Relaxed structures from a DFT study of an O vacancy near the interface of monoclinic HfO2(001) on amorphous SiO2

They can include metastable forms and reference structures, such as a clean host or a free molecule. Learned potentials proposed many of the starting structures, and made any amorphous part.

A periodic cell (Hf50O177Si39, charge -1, net moment 1 μB), relaxed in r2SCAN:
266
Lattice="11.4649 0 0 0.1224 11.5557 0 0 0 26.6217" pbc="T T T"
O 0.519 4.038 0.036
O 10.516 1.801 0.094
O 1.11 6.699 0.142
O 7.924 8.825 0.115
O 3.449 11.281 0.08
O 2.879 8.565 0.15
O 6.144 4.216 0.294
O 2.768 2.263 0.472
O 9.664 5.284 0.523
O 0.591 9.295 0.509
O 7.459 0.238 0.624
Hf 5.678 11.414 0.709
O 5.393 7.007 0.814
Hf 9.993 8.996 0.979
Hf 3.492 6.665 1.104
Hf 0.795 2.23 1.223
Hf 7.769 4.488 1.231
Hf 9.134 0.777 1.395
Hf 4.736 3.245 1.384
Hf 0.16 5.559 1.563
Hf 2.414 10.075 1.552
Hf 6.792 7.969 1.671
O 1.192 0.303 1.761
O 8.324 2.675 1.786
O 5.857 9.736 1.896
O 10.633 7.337 1.986
O 5.478 1.447 2.365
O 7.739 6.164 2.429
O 10.139 10.677 2.392
O 0.898 3.758 2.558
O 3.3 8.39 2.616
O 10.816 1.738 2.737
O 8.615 8.662 2.72
O 6.334 3.987 2.817
O 1.726 6.321 2.754
O 3.864 10.988 2.766
O 3.562 2.889 3.167
O 10.333 5.113 3.224
O 8.155 0.548 3.277
O 1.248 9.742 3.275
O 5.909 7.611 3.531
Hf 0.223 0.003 3.643
Hf 2.695 4.656 3.6
Hf 7.162 2.284 3.684
Hf 9.493 6.958 3.694
Hf 4.842 9.369 3.752
Hf 3.988 1.079 3.998
Hf 6.252 5.686 4.135
Hf 1.797 7.939 4.142
Hf 8.677 10.292 4.086
Hf 10.88 3.359 4.151
O 1.947 0.819 4.385
O 8.869 3.03 4.503
O 11.228 7.569 4.549
O 6.664 10.053 4.46
O 4.331 5.281 4.624
O 5.868 1.315 5.03
O 10.551 10.553 5.041
O 1.302 3.644 5.117
O 8.192 5.927 5.087
O 3.67 8.255 5.188
O 11.158 1.466 5.336
O 4.371 10.745 5.345
O 6.609 3.768 5.388
O 2.054 6.125 5.41
O 8.949 8.386 5.371
O 3.604 2.082 5.88
O 10.492 4.412 5.95
O 1.367 8.995 5.921
O 8.288 11.309 5.926
O 5.948 6.605 6.058
Hf 1.603 1.767 6.263
Hf 8.478 4.068 6.323
Hf 10.853 8.624 6.326
Hf 6.286 10.977 6.286
Hf 3.921 6.353 6.395
Hf 9.911 0.426 6.696
Hf 5.318 2.766 6.71
Hf 3.114 9.666 6.742
Hf 0.783 5.066 6.757
Hf 7.689 7.346 6.76
O 2.147 11.465 7.038
O 8.977 2.248 7.131
O 6.716 9.133 7.101
O 4.398 4.549 7.204
O 11.318 6.863 7.225
O 10.885 10.288 7.638
O 6.215 1.066 7.655
O 1.665 3.366 7.719
O 8.575 5.667 7.757
O 4.003 7.971 7.793
O 0.103 1.307 7.949
O 4.787 10.533 7.932
O 7.026 3.638 7.999
O 2.445 5.925 8.045
O 9.355 8.204 8.031
O 8.827 0.089 8.518
O 4.267 2.426 8.544
O 2.004 9.311 8.508
O 11.153 4.713 8.614
O 6.664 7.038 8.688
Hf 7.918 1.883 8.893
Hf 5.672 8.813 8.935
Hf 1.09 11.127 8.863
Hf 3.324 4.214 8.981
Hf 10.235 6.522 9.049
Hf 4.708 0.603 9.279
Hf 9.384 9.84 9.341
Hf 0.165 2.905 9.362
Hf 7.104 5.211 9.422
Hf 2.498 7.566 9.447
O 2.711 0.247 9.677
O 7.399 9.537 9.729
O 9.642 2.443 9.875
O 5.102 4.888 9.884
O 0.529 7.118 9.912
O 6.593 0.843 10.25
O 11.26 10.132 10.199
O 2.022 3.173 10.316
O 8.962 5.385 10.396
O 4.432 7.734 10.407
O 0.463 0.996 10.543
O 7.335 3.297 10.537
O 5.14 10.232 10.513
O 2.828 5.603 10.639
O 9.689 7.919 10.735
O 4.321 1.619 11.081
O 2.111 8.855 11.108
O 8.968 10.966 11.133
O 11.253 3.886 11.26
Hf 2.316 1.208 11.526
O 6.719 6.129 11.54
Hf 9.216 3.639 11.583
Hf 4.715 5.927 11.63
Hf 7.063 10.463 11.595
Hf 0.114 8.262 11.7
Hf 6.136 2.201 11.788
Hf 10.751 11.542 11.819
Hf 3.853 9.472 11.899
Hf 1.559 4.591 12.028
Hf 8.419 7.04 12.374
O 7.541 8.772 12.385
O 3.031 11.151 12.373
O 5.009 3.849 12.5
O 1.462 6.888 12.563
O 11.005 9.846 12.71
O 9.642 1.659 12.8
O 7.208 0.674 12.879
O 2.537 2.888 12.854
O 4 7.739 13.026
O 0.692 0.663 13.145
O 7.61 3.08 13.052
O 9.359 4.945 13.095
O 5.465 10.5 13.087
O 10.491 7.083 13.182
O 3.291 5.406 13.272
Si 3.997 3.09 13.545
O 4.769 1.584 13.626
Si 8.25 1.71 13.643
Si 2.71 6.894 13.588
O 0.487 4.79 13.665
Si 10.597 5.593 13.938
Si 5.027 0.031 14.242
O 1.588 9.818 14.265
O 8.081 6.942 14.368
Si 0.826 11.288 14.455
O 3.885 3.529 15.053
O 2.274 7.393 15.073
O 3.934 10.993 15.092
O 10.783 11.04 15.06
O 8.197 1.676 15.271
O 6.135 0.231 15.393
O 10.411 5.397 15.543
Si 1.579 8.787 15.531
O 8.923 9.151 15.569
O 1.529 0.41 15.702
Si 8.221 7.681 15.773
O 11.488 8.637 15.929
Si 10.333 9.79 16.002
Si 6.886 1.376 16.229
Si 2.893 11.102 16.304
O 5.987 2.726 16.434
O 6.761 7.835 16.434
Si 4.596 3.576 16.486
O 2.405 9.588 16.691
O 4.784 5.148 16.797
O 9.046 6.933 16.986
Si 10.262 5.877 17.075
O 3.51 2.958 17.501
O 10.249 10.336 17.507
O 3.41 0.303 17.57
O 0.163 6.59 17.574
O 7.211 0.776 17.697
O 4.559 7.707 17.659
Si 6.07 8.315 17.795
Si 4.198 6.144 17.938
O 6.312 9.903 17.861
O 2.618 5.976 18.119
O 10.016 4.711 18.223
Si 3.066 1.679 18.364
O 1.49 1.693 18.688
Si 7.03 11.079 18.71
Si 1.21 6.384 18.778
Si 10.066 10.585 19.077
O 6.62 7.715 19.215
O 4.958 5.673 19.283
O 8.465 10.675 19.369
O 10.726 0.383 19.47
O 1.369 7.741 19.622
O 3.969 1.735 19.684
Si 10.707 4.402 19.692
O 0.648 5.21 19.737
Si 0.38 1.477 19.854
O 10.763 9.383 19.92
O 5.943 11.386 19.864
O 11.023 2.853 19.98
Si 6.118 6.448 20.09
O 7.371 5.478 20.338
O 1.825 10.159 20.448
Si 0.751 8.933 20.497
Si 4.823 0.801 20.68
O 9.785 4.874 20.936
O 1.187 1.028 21.208
O 5.848 1.743 21.479
O 5.444 6.824 21.524
O 3.685 0.013 21.56
Si 8.32 5.034 21.571
Si 2.202 11.262 21.594
O 5.194 4.198 22.013
O 0.59 8.483 22.048
O 7.736 3.615 22.155
Si 6.238 3.01 22.383
Si 5.019 5.7 22.618
O 8.298 6.21 22.707
O 1.722 10.622 23.023
O 3.548 5.87 23.199
Si 0.769 9.331 23.419
O 6.077 2.429 23.892
O 6.022 5.792 23.88
O 10.785 9.791 23.94
Si 7.395 6.598 24.02
O 10.116 0.672 24.319
O 7.081 8.153 24.275
O 11.23 2.95 24.4
O 1.703 4.641 24.35
O 8.28 10.375 24.487
O 3.561 1.359 24.58
Si 3.21 5.125 24.618
O 1.379 8.418 24.6
O 10.703 5.473 24.742
Si 9.806 10.735 24.799
Si 4.822 2.376 24.897
O 4.145 3.826 24.863
Si 0.322 4.325 25.055
Si 11.099 1.572 25.192
O 8.151 6.008 25.327
Si 7.259 9.408 25.311
O 1.131 1.001 25.607
O 5.938 10.212 25.721
Si 9.701 6.203 25.779
O 3.445 6.05 25.86
Si 2.753 1.044 25.958
O 10.122 7.725 25.977
Si 1.392 8.191 26.204
O 5.237 1.831 26.377
O 9.974 10.74 26.412

A periodic cell (Hf50O177Si39, charge -2), relaxed in r2SCAN:
266
Lattice="11.4649 0 0 0.1224 11.5557 0 0 0 26.6217" pbc="T T T"
O 3.404 11.226 0.008
O 10.814 1.628 0.147
O 2.893 8.533 0.115
O 7.944 8.796 0.098
O 0.515 4.107 0.17
O 1.152 6.708 0.192
O 6.235 4.203 0.293
O 0.61 9.312 0.508
O 7.479 0.309 0.64
O 9.705 5.371 0.581
Hf 5.69 11.461 0.707
O 5.383 6.975 0.947
Hf 10.016 9.03 0.97
Hf 3.466 6.71 1.113
Hf 7.857 4.531 1.24
Hf 9.211 0.843 1.376
Hf 1.07 2.282 1.4
Hf 4.921 3.306 1.539
Hf 2.444 10.099 1.542
Hf 0.148 5.598 1.637
O 8.454 2.727 1.739
Hf 6.819 8.004 1.692
O 1.223 0.259 1.797
O 5.907 9.77 1.895
O 10.694 7.407 2.035
O 5.56 1.484 2.385
O 7.783 6.236 2.449
O 10.154 10.707 2.37
O 2.888 2.43 2.553
O 3.345 8.41 2.601
O 0.853 3.913 2.654
O 1.956 6.23 2.729
O 8.631 8.713 2.717
O 3.926 11.04 2.704
O 10.891 1.759 2.793
O 6.499 4.08 2.806
O 8.198 0.615 3.283
O 10.276 5.158 3.253
O 1.27 9.702 3.275
Hf 2.822 4.387 3.562
O 5.959 7.667 3.566
Hf 0.375 11.539 3.643
Hf 7.122 2.304 3.728
Hf 9.493 7.011 3.711
Hf 4.857 9.435 3.74
Hf 3.945 1.24 3.912
Hf 1.832 7.903 4.132
Hf 8.684 10.355 4.071
Hf 10.869 3.38 4.163
Hf 6.291 5.744 4.166
O 1.933 0.759 4.453
O 8.854 3.062 4.526
O 4.29 5.5 4.483
O 6.681 10.1 4.453
O 11.259 7.556 4.567
O 10.554 10.561 5.043
O 5.899 1.312 5.08
O 1.31 3.619 5.137
O 8.209 5.969 5.121
O 3.673 8.287 5.169
O 4.378 10.761 5.343
O 11.14 1.489 5.376
O 6.602 3.838 5.392
O 8.967 8.409 5.379
O 2.023 6.172 5.482
O 3.562 2.14 5.813
O 1.38 9.014 5.909
O 8.295 11.33 5.932
O 10.496 4.434 5.971
O 5.956 6.608 6.079
Hf 1.578 1.764 6.269
Hf 8.483 4.088 6.331
Hf 10.877 8.639 6.318
Hf 6.278 11.013 6.273
Hf 3.909 6.392 6.368
Hf 5.298 2.784 6.647
Hf 9.91 0.437 6.7
Hf 3.119 9.694 6.722
Hf 0.79 5.085 6.76
Hf 7.703 7.376 6.772
O 8.977 2.266 7.145
O 4.348 4.556 7.13
O 6.716 9.15 7.101
O 2.164 11.482 7.08
O 11.314 6.883 7.249
O 10.887 10.301 7.647
O 6.211 1.093 7.662
O 1.653 3.38 7.738
O 8.576 5.687 7.779
O 4.001 7.995 7.777
O 4.79 10.556 7.935
O 0.102 1.311 7.974
O 7.013 3.661 7.991
O 9.349 8.221 8.046
O 2.448 5.941 8.069
O 8.82 0.103 8.529
O 4.242 2.431 8.498
O 2 9.317 8.508
O 11.149 4.729 8.637
O 6.662 7.058 8.697
Hf 7.904 1.9 8.881
Hf 5.669 8.832 8.923
Hf 1.095 11.132 8.873
Hf 3.315 4.221 8.957
Hf 10.235 6.535 9.055
Hf 4.706 0.626 9.266
Hf 9.382 9.859 9.339
Hf 0.164 2.917 9.365
Hf 7.104 5.226 9.41
Hf 2.492 7.58 9.437
O 2.716 0.248 9.701
O 7.398 9.545 9.737
O 9.636 2.455 9.88
O 5.096 4.907 9.857
O 0.527 7.132 9.927
O 11.253 10.138 10.21
O 6.587 0.85 10.251
O 2.024 3.183 10.323
O 8.954 5.396 10.411
O 4.42 7.746 10.399
O 7.325 3.309 10.53
O 5.138 10.242 10.514
O 0.466 1.005 10.562
O 2.823 5.606 10.644
O 9.686 7.919 10.757
O 4.319 1.648 11.07
O 2.101 8.875 11.115
O 8.967 10.971 11.146
O 11.253 3.893 11.272
Hf 2.32 1.221 11.53
O 6.712 6.143 11.54
Hf 9.213 3.65 11.574
Hf 4.709 5.94 11.608
Hf 7.061 10.464 11.596
Hf 0.11 8.269 11.708
Hf 6.136 2.208 11.78
Hf 10.751 11.547 11.825
Hf 3.843 9.489 11.891
Hf 1.561 4.598 12.025
Hf 8.415 7.04 12.377
O 7.543 8.777 12.4
O 3.04 11.172 12.394
O 5.014 3.862 12.485
O 1.46 6.899 12.568
O 11.009 9.854 12.724
O 9.644 1.661 12.805
O 7.204 0.68 12.878
O 2.542 2.901 12.868
O 7.61 3.086 13.047
O 3.996 7.758 13.023
O 9.362 4.946 13.098
O 5.46 10.505 13.091
O 0.687 0.664 13.167
O 10.486 7.089 13.209
O 3.298 5.418 13.265
Si 4.008 3.112 13.54
O 4.773 1.599 13.628
Si 8.249 1.715 13.634
Si 2.714 6.903 13.582
O 0.496 4.802 13.674
Si 10.597 5.589 13.944
Si 5.02 0.043 14.237
O 1.591 9.812 14.276
O 8.058 6.924 14.379
Si 0.817 11.277 14.465
O 3.935 3.573 15.046
O 2.285 7.386 15.076
O 3.926 11.027 15.101
O 10.776 11.017 15.069
O 8.199 1.678 15.264
O 6.138 0.222 15.385
O 10.395 5.358 15.548
Si 1.589 8.777 15.537
O 8.926 9.116 15.578
O 1.508 0.39 15.729
Si 8.213 7.651 15.786
O 11.501 8.621 15.947
Si 10.333 9.763 16.004
Si 6.897 1.359 16.223
Si 2.888 11.098 16.318
O 5.994 2.702 16.457
Si 4.611 3.564 16.495
O 6.764 7.812 16.473
O 2.425 9.572 16.693
O 4.813 5.12 16.862
O 9.043 6.899 16.996
Si 10.251 5.833 17.081
O 3.494 2.929 17.465
O 10.238 10.314 17.505
O 3.398 0.282 17.599
O 0.162 6.532 17.572
O 7.244 0.74 17.676
O 4.559 7.677 17.699
Si 6.071 8.284 17.837
O 6.306 9.875 17.901
Si 4.197 6.116 17.987
O 2.615 5.929 18.139
O 9.997 4.674 18.238
Si 3.07 1.673 18.372
O 1.495 1.697 18.706
Si 7.044 11.067 18.71
Si 1.199 6.331 18.785
Si 10.068 10.553 19.077
O 6.614 7.681 19.258
O 4.93 5.662 19.352
O 8.47 10.653 19.378
O 10.738 0.345 19.463
O 1.349 7.686 19.627
O 3.996 1.764 19.676
Si 10.683 4.359 19.71
O 0.629 5.16 19.745
Si 0.381 1.445 19.862
O 10.745 9.335 19.905
O 5.978 11.432 19.856
O 11.002 2.808 19.994
Si 6.109 6.422 20.149
O 7.356 5.441 20.383
O 1.802 10.114 20.39
Si 0.732 8.889 20.491
Si 4.831 0.812 20.678
O 9.761 4.825 20.957
O 1.192 0.973 21.202
Si 2.216 11.198 21.543
O 3.814 11.515 21.476
O 5.814 1.727 21.55
Si 8.304 4.991 21.619
O 5.457 6.802 21.59
O 0.557 8.451 22.04
O 5.186 4.18 22.07
O 7.716 3.581 22.214
Si 6.215 2.983 22.473
Si 5.023 5.677 22.687
O 8.295 6.175 22.748
O 1.805 10.51 22.952
O 3.559 5.888 23.27
Si 0.761 9.322 23.404
O 6.036 5.743 23.943
O 10.789 9.869 23.869
O 6.056 2.411 23.981
Si 7.395 6.574 24.066
O 7.044 8.128 24.289
O 9.998 0.741 24.375
O 3.643 1.156 24.447
O 1.642 4.786 24.423
O 8.268 10.333 24.439
O 11.462 2.831 24.518
O 1.332 8.403 24.601
Si 3.187 5.092 24.656
O 4.023 3.721 24.765
O 10.639 5.324 24.789
Si 9.776 10.76 24.761
Si 4.732 2.296 24.92
O 1.084 0.423 25.121
Si 11.227 1.397 25.199
Si 0.344 4.264 25.171
Si 7.263 9.395 25.309
O 8.169 6.037 25.382
Si 2.598 0.787 25.659
O 5.964 10.223 25.742
Si 9.737 6.205 25.792
O 3.514 5.921 25.953
O 10.197 7.721 25.961
Si 1.377 8.194 26.207
O 9.946 10.702 26.372
O 5.076 1.848 26.453
O 2.322 2.147 26.492

A periodic cell (Hf50O177Si39, charge -1, net moment 1 μB), relaxed in r2SCAN:
266
Lattice="11.4649 0 0 0.1224 11.5557 0 0 0 26.6217" pbc="T T T"
O 3.434 11.231 0.036
O 2.883 8.543 0.115
O 7.935 8.795 0.096
O 10.827 1.646 0.169
O 0.52 4.105 0.171
O 1.154 6.71 0.199
O 6.236 4.211 0.287
O 0.6 9.311 0.504
O 9.679 5.354 0.575
O 7.473 0.316 0.659
Hf 5.695 11.443 0.678
O 5.373 6.958 0.96
Hf 10.005 9.021 0.968
Hf 3.451 6.705 1.098
Hf 7.847 4.527 1.259
Hf 9.222 0.827 1.38
Hf 1.073 2.285 1.417
Hf 4.891 3.318 1.464
Hf 2.428 10.083 1.542
Hf 0.127 5.597 1.625
Hf 6.807 8.001 1.687
O 1.242 0.273 1.816
O 8.42 2.719 1.779
O 5.879 9.761 1.885
O 10.679 7.4 2.036
O 5.49 1.539 2.418
O 10.152 10.699 2.378
O 7.762 6.214 2.465
O 0.831 3.913 2.649
O 3.33 8.398 2.603
O 2.927 2.485 2.678
O 1.918 6.238 2.736
O 8.618 8.701 2.715
O 3.898 11.01 2.737
O 10.883 1.751 2.802
O 6.409 4.053 2.814
O 10.259 5.152 3.249
O 8.195 0.599 3.279
O 1.251 9.697 3.266
Hf 2.749 4.456 3.591
O 5.952 7.657 3.564
Hf 7.158 2.29 3.712
Hf 9.492 7.007 3.719
Hf 0.366 11.535 3.655
Hf 4.853 9.408 3.75
Hf 3.929 1.14 3.934
Hf 1.82 7.914 4.14
Hf 8.681 10.336 4.079
Hf 10.858 3.38 4.171
Hf 6.305 5.74 4.175
O 6.673 10.097 4.448
O 1.941 0.709 4.481
O 8.852 3.053 4.532
O 4.311 5.428 4.49
O 11.255 7.548 4.573
O 5.868 1.332 5.048
O 10.548 10.56 5.047
O 1.292 3.624 5.128
O 8.21 5.961 5.128
O 3.672 8.281 5.173
O 4.373 10.774 5.338
O 11.156 1.487 5.379
O 6.595 3.816 5.386
O 2.043 6.137 5.45
O 8.963 8.409 5.377
O 3.568 2.24 5.725
O 1.378 9.017 5.907
O 8.288 11.338 5.923
O 10.487 4.43 5.975
O 5.954 6.608 6.071
Hf 1.585 1.769 6.273
Hf 8.475 4.085 6.348
Hf 10.871 8.637 6.331
Hf 6.284 11.004 6.281
Hf 3.913 6.378 6.377
Hf 9.91 0.437 6.709
Hf 5.304 2.78 6.673
Hf 3.116 9.691 6.736
Hf 0.783 5.083 6.767
Hf 7.701 7.371 6.784
O 8.977 2.264 7.144
O 6.715 9.148 7.093
O 2.196 11.503 7.09
O 4.375 4.562 7.155
O 11.323 6.883 7.248
O 10.891 10.299 7.644
O 6.206 1.088 7.651
O 1.653 3.38 7.725
O 8.574 5.678 7.782
O 3.999 7.986 7.773
O 4.792 10.545 7.932
O 0.106 1.308 7.969
O 7.009 3.651 7.994
O 9.352 8.216 8.038
O 2.449 5.934 8.059
O 8.82 0.098 8.523
O 4.212 2.41 8.473
O 1.999 9.317 8.502
O 11.153 4.728 8.633
O 6.662 7.053 8.691
Hf 7.909 1.895 8.894
Hf 5.668 8.827 8.933
Hf 1.097 11.136 8.881
Hf 3.316 4.221 8.966
Hf 10.236 6.533 9.065
Hf 4.7 0.618 9.273
Hf 9.384 9.852 9.348
Hf 0.163 2.916 9.37
Hf 7.101 5.225 9.428
Hf 2.494 7.578 9.445
O 2.716 0.234 9.71
O 7.397 9.544 9.73
O 9.638 2.451 9.876
O 5.095 4.889 9.866
O 0.531 7.125 9.927
O 6.584 0.851 10.245
O 11.258 10.142 10.207
O 2.024 3.184 10.315
O 8.96 5.395 10.411
O 4.425 7.744 10.394
O 7.332 3.306 10.533
O 5.139 10.241 10.514
O 0.467 1.006 10.558
O 2.827 5.61 10.641
O 9.69 7.925 10.743
O 4.316 1.656 11.058
O 2.106 8.87 11.111
O 8.968 10.971 11.139
O 11.254 3.886 11.269
Hf 2.318 1.22 11.538
O 6.713 6.135 11.527
Hf 9.216 3.643 11.585
Hf 4.708 5.933 11.621
Hf 7.062 10.464 11.599
Hf 0.113 8.265 11.712
Hf 6.134 2.207 11.786
Hf 10.752 11.547 11.829
Hf 3.848 9.486 11.898
Hf 1.56 4.599 12.031
Hf 8.415 7.036 12.38
O 7.542 8.772 12.387
O 3.046 11.17 12.392
O 5.014 3.862 12.493
O 1.464 6.896 12.571
O 11.003 9.85 12.717
O 9.643 1.663 12.8
O 7.208 0.679 12.873
O 2.542 2.901 12.861
O 7.609 3.084 13.048
O 4.004 7.743 13.013
O 9.361 4.942 13.1
O 5.465 10.504 13.09
O 0.693 0.662 13.158
O 10.485 7.083 13.194
O 3.296 5.412 13.27
Si 4.005 3.108 13.546
O 4.772 1.595 13.615
Si 8.25 1.714 13.639
Si 2.718 6.9 13.588
O 0.492 4.798 13.669
Si 10.596 5.589 13.946
Si 5.024 0.042 14.24
O 1.595 9.816 14.27
O 8.06 6.923 14.37
Si 0.827 11.283 14.466
O 3.914 3.548 15.055
O 2.295 7.395 15.077
O 3.931 11.019 15.098
O 10.783 11.023 15.061
O 8.203 1.678 15.265
O 6.14 0.235 15.383
O 10.403 5.373 15.547
Si 1.594 8.786 15.537
O 8.933 9.116 15.555
O 1.521 0.403 15.72
Si 8.214 7.657 15.778
O 11.504 8.624 15.936
Si 10.335 9.766 15.995
Si 6.897 1.37 16.227
Si 2.896 11.107 16.317
O 5.999 2.718 16.446
Si 4.612 3.574 16.495
O 6.761 7.824 16.452
O 2.421 9.586 16.694
O 4.805 5.139 16.829
O 9.038 6.903 16.989
Si 10.251 5.844 17.083
O 3.514 2.95 17.492
O 10.23 10.312 17.495
O 3.412 0.3 17.588
O 0.155 6.552 17.581
O 7.236 0.754 17.682
O 4.56 7.691 17.685
Si 6.074 8.295 17.82
O 6.315 9.883 17.886
Si 4.196 6.129 17.965
O 2.615 5.948 18.122
O 10.001 4.678 18.23
Si 3.078 1.683 18.377
O 1.502 1.702 18.703
Si 7.045 11.071 18.709
Si 1.202 6.336 18.784
Si 10.069 10.556 19.068
O 6.623 7.685 19.237
O 4.939 5.663 19.321
O 8.473 10.663 19.375
O 10.749 0.342 19.45
O 1.351 7.681 19.644
O 3.995 1.756 19.689
Si 10.692 4.358 19.699
O 0.642 5.151 19.731
Si 0.385 1.446 19.855
O 10.747 9.336 19.895
O 5.973 11.417 19.858
O 11.002 2.806 19.989
Si 6.115 6.423 20.121
O 7.361 5.442 20.365
O 1.805 10.111 20.402
Si 0.728 8.891 20.491
Si 4.833 0.799 20.681
O 9.772 4.832 20.946
O 1.194 0.975 21.2
Si 2.216 11.202 21.547
O 3.815 11.513 21.494
O 5.824 1.713 21.55
Si 8.312 4.994 21.596
O 5.458 6.799 21.563
O 0.539 8.464 22.045
O 5.188 4.173 22.054
O 7.725 3.584 22.197
Si 6.226 2.982 22.45
Si 5.025 5.674 22.655
O 8.3 6.176 22.731
O 1.793 10.527 22.965
O 3.56 5.873 23.243
Si 0.759 9.327 23.405
O 6.031 5.752 23.919
O 10.797 9.872 23.909
O 6.066 2.425 23.968
Si 7.394 6.575 24.039
O 7.054 8.131 24.274
O 10.013 0.75 24.4
O 1.653 4.793 24.431
O 3.649 1.173 24.468
O 11.483 2.834 24.527
O 8.274 10.346 24.451
Si 3.201 5.106 24.643
O 1.331 8.396 24.596
O 4.037 3.736 24.806
O 10.642 5.323 24.794
Si 9.781 10.771 24.778
Si 4.753 2.309 24.908
O 1.11 0.453 25.179
Si 11.241 1.409 25.217
Si 0.354 4.272 25.17
Si 7.269 9.389 25.295
O 8.158 6.036 25.363
Si 2.629 0.806 25.698
O 5.968 10.222 25.729
Si 9.72 6.196 25.783
O 3.524 5.965 25.924
O 10.188 7.708 25.973
Si 1.371 8.194 26.199
O 5.115 1.851 26.441
O 9.934 10.721 26.398
O 2.399 2.155 26.574
